Relaxed surfaces of In5Te3P3 (Pc)

Miller indices refer to the conventional cell with roughly a = 7.4 Å, b = 12.8 Å, c = 7.4 Å, beta = 109.5°. A slab's termination, or an adsorbate's site, needn't be the most stable one. Unless it was free, the lattice is the bulk crystal's, which may come from another functional.

A (010) slab (10 In, 6 P and 6 Te atoms), relaxed in r2SCAN+rVV10:
22
Lattice="7.3531 0 0 2.4299 6.9479 0 0 0 25.2558" pbc="T T F"
Te 3.745 2.388 7.13
Te 8.397 6.229 7.134
In 1.453 3.646 7.824
Te 5.021 6.163 9.179
In 4.849 3.365 9.476
In 9.683 6.947 9.481
P 7.294 2.57 9.559
In 3.708 0.002 11.64
P 3.62 2.576 11.587
In 8.544 3.462 11.632
P 8.544 6.045 11.598
In 0.032 0.002 13.615
In 4.867 3.462 13.624
P 7.296 2.576 13.669
P 4.868 6.045 13.658
P 3.617 2.57 15.696
In 8.526 3.365 15.78
In 6.006 6.947 15.775
Te 8.698 6.163 16.077
In 5.129 3.646 17.432
Te 7.421 2.388 18.126
Te 4.72 6.229 18.122
